Relaxed structures from a DFT study of these cases:
- MoOF4 adsorbed on β-Si3N4(0001) with 6.0 OH and 6.0 NH per nm²
- the reaction O-H* + MoOF4 → O-MoOF3* + HF on β-Si3N4(0001) with 6.0 OH and 6.0 NH per nm²
- the reaction N-H* + MoOF4 → N-MoOF3* + HF on β-Si3N4(0001) with 6.0 OH and 6.0 NH per nm²

They can include metastable forms and reference structures, such as a clean host or a free molecule. Learned potentials proposed many of the starting structures, and made any amorphous part.

A slab (F3H35MoN60O10Si45), relaxed in r2SCAN+rVV10 with the first 60 atoms held:
154
Lattice="13.1581 0 0 -6.5791 11.3953 0 0 0 27.5" pbc="T T F"
H 10.907 0.976 6
H 6.859 1.361 6
H 1.971 1.461 6
H 4.328 4.775 6
H 0.28 5.159 6
H 8.55 5.26 6
H -2.251 8.573 6
H 6.859 8.958 6
H 1.971 9.058 6
H 4.546 1.866 6.36
H -0.657 2.727 6.36
H 9.269 3.005 6.359
H -2.033 5.664 6.36
H 5.922 6.525 6.36
H 2.689 6.803 6.359
H 4.546 9.463 6.36
H -0.657 10.323 6.36
H -3.89 10.602 6.359
N 8.772 0 7.197
Si 10.487 0.212 7.197
Si 7.731 1.379 7.197
Si 1.52 2.207 7.197
N -0.203 2.392 7.197
N 4.609 2.426 7.197
N 8.752 2.779 7.197
N 2.193 3.798 7.197
Si 3.908 4.011 7.197
Si 1.152 5.177 7.197
Si 8.099 6.006 7.197
N -1.97 6.225 7.197
N 6.376 6.191 7.197
N 2.173 6.577 7.197
N -4.386 7.597 7.197
Si -2.672 7.809 7.197
Si 7.731 8.975 7.197
Si 1.52 9.804 7.197
N -0.203 9.989 7.197
N 4.609 10.023 7.197
N -4.406 10.375 7.197
N 4.386 0 8.649
N 10.985 1.02 8.649
N 1.97 1.372 8.649
N 6.783 1.406 8.649
Si 5.059 1.591 8.649
Si -1.152 2.42 8.649
Si 9.251 3.586 8.649
N -2.193 3.799 8.649
N 4.406 4.818 8.649
N 0.203 5.205 8.649
N 8.549 5.171 8.649
Si -1.52 5.389 8.649
Si 5.427 6.218 8.649
Si 2.672 7.384 8.649
N 4.386 7.597 8.649
N -2.173 8.617 8.649
N 1.97 8.969 8.649
N 6.782 9.003 8.649
Si 5.059 9.188 8.649
Si -1.152 10.017 8.649
Si -3.908 11.183 8.649
N 8.773 0 10.111
Si 10.493 0.2 10.094
Si 7.742 1.388 10.097
Si 1.511 2.207 10.102
N -0.216 2.392 10.098
N 4.616 2.414 10.1
N 8.768 2.789 10.1
N 2.19 3.796 10.111
Si 3.908 4.002 10.095
Si 1.161 5.187 10.098
Si 8.077 6.006 10.097
N -1.96 6.21 10.102
N 6.353 6.196 10.101
N 2.173 6.596 10.1
N -4.383 7.593 10.115
Si -2.666 7.794 10.091
Si 7.739 8.984 10.095
Si 1.506 9.807 10.095
N -0.222 9.984 10.109
N 4.612 10.008 10.096
N -4.386 10.382 10.103
N 10.997 1.002 11.542
N 4.375 4.822 11.535
N 0.22 5.205 11.548
N 8.51 5.165 11.544
N 1.94 8.984 11.548
N 6.787 8.991 11.533
N 1.969 1.378 11.553
N 6.807 1.411 11.557
Si 5.08 1.597 11.566
Si -1.153 2.406 11.562
Si 9.253 3.609 11.557
Si -1.491 5.386 11.565
Si 5.391 6.209 11.558
Si 2.648 7.403 11.57
N -2.169 8.593 11.557
Si 5.074 9.182 11.556
Si -1.162 9.997 11.578
Si -3.899 11.196 11.57
N -2.173 11.394 11.648
N -2.186 3.801 11.664
N 4.369 7.605 11.662
N 4.601 2.489 12.931
N -4.413 10.307 12.932
Si 10.482 0.224 13.004
Si 7.753 1.38 13.001
Si 1.559 2.209 13.018
N -0.15 2.403 12.963
N 8.772 2.749 12.971
Si 3.893 4.031 13.009
Si 1.152 5.152 13.016
Si 8.079 5.99 13.009
N 6.38 6.194 12.968
N -2.019 6.258 12.957
N 2.133 6.536 12.951
Si -2.757 7.79 12.961
Si 7.714 8.962 13.003
Si 1.56 9.817 13.015
N -0.179 10.008 13.038
N 4.582 10.05 12.961
N 8.781 0.012 13.113
N 2.196 3.795 13.135
N 8.723 7.575 13.102
H -0.414 10.895 13.489
H 9.549 2.653 13.625
H -0.465 3.1 13.637
H 6.074 6.894 13.642
H 4.15 9.428 13.642
H -2.388 5.634 13.671
H 2.785 6.624 13.724
H 4.879 2.052 13.804
H -4.174 10.763 13.808
O 10.922 1.091 14.318
O 1.975 1.323 14.334
O 6.747 1.374 14.298
H 11.85 1.371 14.268
H 8.425 4.237 14.264
O 4.338 4.85 14.349
O 0.198 5.076 14.344
H 5.261 5.139 14.303
O 8.608 5.188 14.327
O 6.768 8.929 14.331
O 2.195 9.028 14.291
H 6.07 9.6 14.299
O -2.334 8.556 14.369
H -0.33 5.867 14.503
H 1.641 8.366 14.719
H 7.023 0.833 15.049
H 2.534 1.763 14.979
F -2.044 11.068 15.08
F -0.023 7.98 15.429
Mo -1.244 9.431 15.52
F 0.277 10.482 15.893
O -1.907 9.151 17.013

A slab (H36N60O9Si45), relaxed in r2SCAN+rVV10 with the first 60 atoms held:
150
Lattice="13.1581 0 0 -6.5791 11.3953 0 0 0 27.5" pbc="T T F"
H 10.907 0.976 6
H 6.859 1.361 6
H 1.971 1.461 6
H 4.328 4.775 6
H 0.28 5.159 6
H 8.55 5.26 6
H -2.251 8.573 6
H 6.859 8.958 6
H 1.971 9.058 6
H 4.546 1.866 6.36
H -0.657 2.727 6.36
H 9.268 3.005 6.359
H -2.033 5.664 6.36
H 5.922 6.525 6.36
H 2.69 6.803 6.359
H 4.546 9.463 6.36
H -0.657 10.323 6.36
H -3.89 10.602 6.359
N 8.772 0 7.197
Si 10.487 0.212 7.197
Si 7.731 1.378 7.197
Si 1.52 2.207 7.197
N -0.203 2.392 7.197
N 4.609 2.426 7.197
N 8.752 2.779 7.197
N 2.193 3.798 7.197
Si 3.908 4.011 7.197
Si 1.152 5.177 7.197
Si 8.099 6.006 7.197
N -1.97 6.225 7.197
N 6.376 6.19 7.197
N 2.173 6.577 7.197
N -4.386 7.597 7.197
Si -2.672 7.809 7.197
Si 7.731 8.975 7.197
Si 1.52 9.804 7.197
N -0.203 9.989 7.197
N 4.609 10.023 7.197
N -4.406 10.375 7.197
N 4.386 0 8.649
N 10.985 1.02 8.649
N 1.97 1.372 8.649
N 6.782 1.406 8.649
Si 5.059 1.591 8.649
Si -1.152 2.42 8.649
Si 9.251 3.586 8.649
N -2.193 3.798 8.649
N 4.406 4.818 8.649
N 0.203 5.205 8.649
N 8.549 5.171 8.649
Si -1.52 5.39 8.649
Si 5.427 6.218 8.649
Si 2.672 7.384 8.649
N 4.386 7.597 8.649
N -2.173 8.617 8.649
N 1.97 8.969 8.649
N 6.782 9.003 8.649
Si 5.059 9.188 8.649
Si -1.152 10.017 8.649
Si -3.908 11.183 8.649
N 8.768 0.003 10.118
Si 10.489 0.203 10.095
Si 7.738 1.393 10.097
Si 1.503 2.206 10.097
N -0.222 2.39 10.099
N 4.613 2.411 10.1
N 8.759 2.796 10.099
N 2.192 3.794 10.117
Si 3.909 3.999 10.1
Si 1.159 5.184 10.095
Si 8.089 6.009 10.095
N -1.959 6.21 10.099
N 6.363 6.189 10.101
N 2.179 6.588 10.101
N -4.381 7.599 10.117
Si -2.662 7.796 10.097
Si 7.739 8.983 10.1
Si 1.509 9.808 10.1
N -0.219 9.993 10.1
N 4.617 10.012 10.101
N -4.395 10.387 10.101
N 10.96 1.024 11.537
N 1.941 1.372 11.55
N 0.212 5.18 11.537
N 8.565 5.191 11.537
N 6.796 1.432 11.55
Si 5.074 1.593 11.565
Si -1.17 2.406 11.558
Si 9.247 3.609 11.558
N 4.39 4.806 11.555
Si -1.499 5.381 11.558
Si 5.413 6.206 11.564
Si 2.668 7.403 11.564
N 4.386 7.597 11.635
N -2.159 8.593 11.55
N 1.966 8.988 11.555
N 6.801 8.997 11.555
Si 5.077 9.182 11.564
Si -1.158 10.004 11.565
Si -3.916 11.196 11.565
N 4.386 0 11.672
N -2.193 3.798 11.663
N 6.43 6.16 12.93
N 2.12 6.545 12.931
N 4.607 10.085 12.93
Si 10.481 0.228 13.006
Si 7.731 1.372 13.013
Si 1.526 2.211 13.012
N -0.177 2.405 12.97
N 4.56 2.459 12.967
N 8.75 2.75 12.97
Si 3.874 4.037 13.012
Si 1.141 5.164 13.006
Si 8.115 6.004 13.006
N -1.994 6.241 12.97
Si -2.678 7.813 13.013
Si 7.725 8.934 13.011
Si 1.559 9.821 13.011
N -0.151 10.017 12.967
N -4.408 10.317 12.967
N 8.776 0.016 13.152
N 2.177 3.795 13.152
N -4.374 7.586 13.152
H 4.091 1.835 13.623
H 9.521 2.661 13.631
H -0.485 3.117 13.63
H -2.458 5.619 13.63
H -3.631 10.221 13.621
H -0.457 10.735 13.623
H 5.916 6.181 13.803
H 2.377 6.992 13.803
H 4.854 9.632 13.803
H 1.862 0.426 14.223
H 6.021 1.977 14.228
H -1.299 8.993 14.226
O 10.93 1.071 14.334
O 6.746 1.336 14.318
O 2.051 1.376 14.317
H 11.853 1.365 14.267
H 8.413 4.248 14.269
O 4.392 4.869 14.337
O 0.187 5.133 14.333
O 8.622 5.194 14.334
H -0.53 5.784 14.265
O -2.217 8.685 14.318
O 2.021 8.952 14.333
O 6.742 8.965 14.334
H 3.743 4.883 15.044
H 7.072 8.423 15.055
H 2.343 9.504 15.051

A slab (F3H35MoN60O10Si45), relaxed in r2SCAN+rVV10 with the first 60 atoms held:
154
Lattice="13.1581 0 0 -6.5791 11.3953 0 0 0 27.5" pbc="T T F"
H 10.907 0.976 6
H 6.859 1.361 6
H 1.971 1.461 6
H 4.328 4.775 6
H 0.28 5.159 6
H 8.55 5.26 6
H -2.251 8.573 6
H 6.859 8.958 6
H 1.971 9.058 6
H 4.546 1.866 6.36
H -0.657 2.727 6.36
H 9.268 3.005 6.359
H -2.033 5.664 6.36
H 5.922 6.525 6.36
H 2.69 6.803 6.359
H 4.546 9.463 6.36
H -0.657 10.323 6.36
H -3.89 10.602 6.359
N 8.772 0 7.197
Si 10.487 0.212 7.197
Si 7.731 1.378 7.197
Si 1.52 2.207 7.197
N -0.203 2.392 7.197
N 4.609 2.426 7.197
N 8.752 2.779 7.197
N 2.193 3.798 7.197
Si 3.908 4.011 7.197
Si 1.152 5.177 7.197
Si 8.099 6.006 7.197
N -1.97 6.225 7.197
N 6.376 6.19 7.197
N 2.173 6.577 7.197
N -4.386 7.597 7.197
Si -2.672 7.809 7.197
Si 7.731 8.975 7.197
Si 1.52 9.804 7.197
N -0.203 9.989 7.197
N 4.609 10.023 7.197
N -4.406 10.375 7.197
N 4.386 0 8.649
N 10.985 1.02 8.649
N 1.97 1.372 8.649
N 6.782 1.406 8.649
Si 5.059 1.591 8.649
Si -1.152 2.42 8.649
Si 9.251 3.586 8.649
N -2.193 3.798 8.649
N 4.406 4.818 8.649
N 0.203 5.205 8.649
N 8.549 5.171 8.649
Si -1.52 5.39 8.649
Si 5.427 6.218 8.649
Si 2.672 7.384 8.649
N 4.386 7.597 8.649
N -2.173 8.617 8.649
N 1.97 8.969 8.649
N 6.782 9.003 8.649
Si 5.059 9.188 8.649
Si -1.152 10.017 8.649
Si -3.908 11.183 8.649
Si 10.485 0.201 10.097
Si 7.736 1.384 10.095
Si 1.508 2.214 10.1
N -0.218 2.389 10.096
N 4.624 2.419 10.1
N 8.757 2.787 10.092
N 2.202 3.803 10.111
Si 3.915 3.996 10.097
Si 1.162 5.187 10.098
Si 8.095 6.008 10.09
N -1.967 6.202 10.101
N 6.365 6.204 10.103
N 2.196 6.587 10.107
N -4.383 7.595 10.115
Si -2.658 7.792 10.096
Si 7.738 8.985 10.093
Si 1.506 9.805 10.103
N -0.22 9.994 10.095
N 4.623 10.011 10.122
N -4.404 10.391 10.103
N 2.187 11.392 10.103
N 10.952 1.011 11.535
N 1.972 1.401 11.548
N 6.799 1.432 11.548
N 0.22 5.185 11.538
N 8.52 5.155 11.538
Si 5.371 6.238 11.511
N -2.157 8.595 11.538
N 4.381 0.015 11.646
Si 5.081 1.596 11.566
Si -1.167 2.39 11.561
Si 9.254 3.576 11.555
N 10.96 3.788 11.647
N 4.429 4.805 11.557
Si -1.489 5.364 11.557
Si 2.656 7.406 11.58
N 1.954 8.982 11.562
N 6.801 8.966 11.554
Si 5.076 9.227 11.625
Si -1.174 10.017 11.551
Si -3.917 11.221 11.56
N 4.388 7.626 11.652
N -0.154 2.404 12.922
N -1.995 6.239 12.945
N 2.164 6.518 12.947
N -0.186 10.039 12.943
N -4.404 10.333 12.937
Si 10.487 0.232 13.025
Si 7.739 1.342 13.01
Si 1.519 2.208 13.025
N 4.574 2.464 12.97
N 8.751 2.735 12.975
Si 3.869 4.027 13.018
Si 1.144 5.154 13.019
Si 8.223 5.997 12.999
N 6.411 6.202 13.014
Si -2.644 7.819 13.007
Si 7.794 8.956 12.966
Si 1.509 9.811 13.022
N 2.19 3.795 13.128
N -4.35 7.58 13.1
N 4.659 10.073 13.083
N 2.2 11.378 13.102
H 9.536 2.617 13.621
H 5.984 5.46 13.61
H 6.192 7.041 13.571
H -0.508 10.717 13.63
H 4.155 1.838 13.656
H -2.301 5.629 13.698
H -3.817 10.488 13.749
H -0.622 2.728 13.76
H 2.258 7.07 13.799
O 10.858 1.253 14.241
H 8.477 4.184 14.184
O 6.802 8.789 14.238
O 6.773 1.293 14.325
H 6.085 1.974 14.316
O 4.524 4.793 14.319
O 8.589 5.145 14.322
O -2.21 8.639 14.341
H -1.292 8.948 14.305
O 1.813 8.915 14.347
O 1.988 1.395 14.357
O 0.23 5.152 14.366
H -0.381 5.894 14.428
H 1.345 0.741 14.68
H 4.096 5.593 14.654
H 11.595 0.92 14.794
O 4.47 7.831 14.83
H 2.327 9.375 15.029
Mo 5.182 9.368 14.968
F 6.18 11.161 15.142
F 3.661 10.324 15.594
F 5.699 9.222 16.745

A slab (F4H36MoN60O10Si45), relaxed in r2SCAN+rVV10 with the first 60 atoms held:
156
Lattice="13.1581 0 0 -6.5791 11.3953 0 0 0 27.5" pbc="T T F"
H 10.907 0.976 6
H 6.859 1.361 6
H 1.971 1.461 6
H 4.328 4.775 6
H 0.28 5.159 6
H 8.55 5.26 6
H -2.251 8.573 6
H 6.859 8.958 6
H 1.971 9.058 6
H 4.546 1.866 6.36
H -0.657 2.727 6.36
H 9.269 3.005 6.359
H -2.033 5.664 6.36
H 5.922 6.525 6.36
H 2.689 6.803 6.359
H 4.546 9.463 6.36
H -0.657 10.323 6.36
H -3.89 10.602 6.359
N 8.772 0 7.197
Si 10.487 0.212 7.197
Si 7.731 1.379 7.197
Si 1.52 2.207 7.197
N -0.203 2.392 7.197
N 4.609 2.426 7.197
N 8.752 2.779 7.197
N 2.193 3.798 7.197
Si 3.908 4.011 7.197
Si 1.152 5.177 7.197
Si 8.099 6.006 7.197
N -1.97 6.225 7.197
N 6.376 6.191 7.197
N 2.173 6.577 7.197
N -4.386 7.597 7.197
Si -2.672 7.809 7.197
Si 7.731 8.975 7.197
Si 1.52 9.804 7.197
N -0.203 9.989 7.197
N 4.609 10.023 7.197
N -4.406 10.375 7.197
N 4.386 0 8.649
N 10.985 1.02 8.649
N 1.97 1.372 8.649
N 6.783 1.406 8.649
Si 5.059 1.591 8.649
Si -1.152 2.42 8.649
Si 9.251 3.586 8.649
N -2.193 3.799 8.649
N 4.406 4.818 8.649
N 0.203 5.205 8.649
N 8.549 5.171 8.649
Si -1.52 5.389 8.649
Si 5.427 6.218 8.649
Si 2.672 7.384 8.649
N 4.386 7.597 8.649
N -2.173 8.617 8.649
N 1.97 8.969 8.649
N 6.782 9.003 8.649
Si 5.059 9.188 8.649
Si -1.152 10.017 8.649
Si -3.908 11.183 8.649
Si 10.49 0.2 10.102
Si 7.743 1.39 10.09
Si 1.509 2.212 10.093
N -0.217 2.383 10.105
N 4.605 2.414 10.103
N 8.753 2.794 10.096
N 2.192 3.802 10.106
Si 3.903 4.012 10.097
Si 1.154 5.188 10.098
Si 8.091 6.014 10.098
N -1.962 6.206 10.099
N 6.362 6.19 10.1
N 2.188 6.585 10.101
N -4.384 7.603 10.106
Si -2.664 7.79 10.096
Si 7.739 8.986 10.098
Si 1.509 9.801 10.104
N -0.22 9.99 10.103
N 4.612 10.009 10.098
N -4.395 10.39 10.098
N 2.187 11.394 10.117
N 2.014 1.401 11.536
N 6.781 1.409 11.54
Si 5.077 1.545 11.51
N 0.209 5.187 11.538
N 8.555 5.2 11.543
N -2.162 8.585 11.548
N 6.801 9.025 11.545
N 10.966 1.002 11.551
Si -1.17 2.395 11.572
Si 9.24 3.617 11.556
N 10.96 3.79 11.649
N 4.41 4.806 11.552
Si -1.506 5.372 11.565
Si 5.431 6.215 11.573
Si 2.675 7.387 11.569
N 1.956 8.967 11.56
Si 5.083 9.192 11.565
Si -1.16 9.98 11.567
Si -3.923 11.193 11.563
N 4.395 7.604 11.658
N -2.194 11.382 11.673
N -0.155 2.329 12.939
N 8.696 2.749 12.915
N 2.179 6.483 12.924
Si 10.473 0.243 13.03
Si 7.75 1.357 12.984
Si 1.52 2.202 13.003
N 4.584 2.458 13.02
Si 3.834 4.136 13.028
Si 1.126 5.144 13.014
Si 8.127 6.01 13.024
N -2.002 6.24 12.968
N 6.433 6.176 12.956
Si -2.688 7.808 13.016
Si 7.726 8.947 13.017
Si 1.542 9.806 13.009
N -0.162 10.004 12.974
N 4.58 10.065 12.962
N -4.412 10.332 12.965
N 2.181 3.781 13.097
N -4.381 7.601 13.117
N 2.186 11.389 13.121
H 3.967 1.853 13.59
H 5.445 2.468 13.591
H -3.648 10.248 13.636
H -0.492 10.699 13.641
H -2.403 5.616 13.666
H 6.02 6.662 13.746
H 4.183 9.433 13.653
H -0.657 2.404 13.819
H 9.177 2.981 13.776
H 2.475 6.875 13.811
O 6.697 1.352 14.24
H 1.916 0.474 14.306
O 10.954 1.063 14.349
O 2.144 1.416 14.294
O 8.687 5.225 14.336
H -0.482 5.803 14.345
O -2.239 8.681 14.322
H -1.308 8.944 14.285
O 2.07 8.941 14.307
O 6.77 8.923 14.335
H 6.098 9.619 14.318
O 4.344 4.831 14.391
O 0.223 5.143 14.36
H 5.209 4.613 14.764
H 8.106 4.597 14.791
H 10.239 1.358 14.948
H 1.995 9.403 15.15
F 6.717 3.623 15.528
F 8.824 2.054 15.602
Mo 6.877 1.771 16.123
F 7.393 0.008 16.441
O 5.238 1.608 16.416
F 7.427 2.379 17.768

A slab (H36N60O9Si45), relaxed in r2SCAN+rVV10 with the first 60 atoms held:
150
Lattice="13.1581 0 0 -6.5791 11.3953 0 0 0 27.5" pbc="T T F"
H 10.907 0.976 6
H 6.859 1.361 6
H 1.971 1.461 6
H 4.328 4.775 6
H 0.28 5.159 6
H 8.55 5.26 6
H -2.251 8.573 6
H 6.859 8.958 6
H 1.971 9.058 6
H 4.546 1.866 6.36
H -0.657 2.727 6.36
H 9.269 3.005 6.359
H -2.033 5.664 6.36
H 5.922 6.525 6.36
H 2.689 6.803 6.359
H 4.546 9.463 6.36
H -0.657 10.323 6.36
H -3.89 10.602 6.359
N 8.772 0 7.197
Si 10.487 0.212 7.197
Si 7.731 1.379 7.197
Si 1.52 2.207 7.197
N -0.203 2.392 7.197
N 4.609 2.426 7.197
N 8.752 2.779 7.197
N 2.193 3.798 7.197
Si 3.908 4.011 7.197
Si 1.152 5.177 7.197
Si 8.099 6.006 7.197
N -1.97 6.225 7.197
N 6.376 6.191 7.197
N 2.173 6.577 7.197
N -4.386 7.597 7.197
Si -2.672 7.809 7.197
Si 7.731 8.975 7.197
Si 1.52 9.804 7.197
N -0.203 9.989 7.197
N 4.609 10.023 7.197
N -4.406 10.375 7.197
N 4.386 0 8.649
N 10.985 1.02 8.649
N 1.97 1.372 8.649
N 6.783 1.406 8.649
Si 5.059 1.591 8.649
Si -1.152 2.42 8.649
Si 9.251 3.586 8.649
N -2.193 3.799 8.649
N 4.406 4.818 8.649
N 0.203 5.205 8.649
N 8.549 5.171 8.649
Si -1.52 5.389 8.649
Si 5.427 6.218 8.649
Si 2.672 7.384 8.649
N 4.386 7.597 8.649
N -2.173 8.617 8.649
N 1.97 8.969 8.649
N 6.782 9.003 8.649
Si 5.059 9.188 8.649
Si -1.152 10.017 8.649
Si -3.908 11.183 8.649
N 8.769 0.001 10.123
Si 10.488 0.203 10.097
Si 7.737 1.392 10.095
Si 1.511 2.21 10.097
N -0.219 2.386 10.099
N 4.617 2.41 10.098
N 8.76 2.792 10.097
N 2.196 3.799 10.114
Si 3.915 3.999 10.101
Si 1.158 5.184 10.099
Si 8.08 6.01 10.097
N -1.965 6.204 10.101
N 6.356 6.201 10.101
N 2.179 6.591 10.099
N -4.386 7.597 10.12
Si -2.664 7.791 10.098
Si 7.741 8.988 10.097
Si 1.508 9.805 10.099
N -0.218 9.989 10.102
N 4.614 10.012 10.099
N -4.39 10.386 10.098
N 1.975 1.383 11.538
N 6.794 1.427 11.546
N 0.214 5.186 11.541
N 8.517 5.177 11.549
N 6.799 9.029 11.549
N 10.971 1.008 11.553
Si 5.069 1.591 11.563
Si -1.155 2.405 11.566
Si 9.242 3.611 11.554
N 4.42 4.794 11.551
Si -1.497 5.374 11.564
Si 5.408 6.208 11.566
Si 2.658 7.389 11.569
N -2.162 8.587 11.55
N 1.96 8.982 11.558
Si 5.079 9.185 11.558
Si -1.167 9.996 11.562
Si -3.91 11.203 11.559
N 10.959 3.791 11.659
N 4.382 7.605 11.661
N -2.187 11.392 11.664
N -0.144 2.366 12.931
N 2.134 6.511 12.922
Si 10.462 0.229 12.999
Si 7.72 1.37 13.005
Si 1.541 2.208 13.013
N 4.572 2.448 12.972
N 8.748 2.741 12.963
Si 3.886 4.035 13.028
Si 1.14 5.134 13.02
Si 8.112 6.018 13.016
N -2.012 6.239 12.962
N 6.411 6.226 12.967
Si -2.688 7.811 13.016
Si 7.734 8.958 13.014
Si 1.53 9.812 13.002
N -0.172 10.014 12.98
N 4.565 10.051 12.969
N -4.396 10.328 12.961
N 2.197 3.785 13.143
N 8.758 0.005 13.155
N -4.386 7.597 13.152
H 4.084 1.83 13.622
H 9.53 2.664 13.609
H -2.434 5.614 13.647
H 6.095 6.924 13.639
H 4.101 9.412 13.612
H -3.632 10.249 13.631
H -0.472 10.758 13.611
H -0.6 2.648 13.79
H 2.595 6.772 13.785
H 6.001 1.949 14.223
H 8.424 4.233 14.227
H -1.306 9.001 14.203
H 6.031 9.59 14.213
H 1.843 0.441 14.266
O 10.939 1.13 14.3
O 6.749 1.33 14.32
O 2.07 1.382 14.321
O 4.371 4.859 14.345
O 0.194 5.129 14.347
H 5.284 5.175 14.263
O 8.624 5.178 14.321
H -0.497 5.804 14.302
O -2.216 8.68 14.317
O 2.083 8.939 14.289
O 6.747 8.941 14.316
H 10.463 0.936 15.111
H 1.925 9.335 15.15
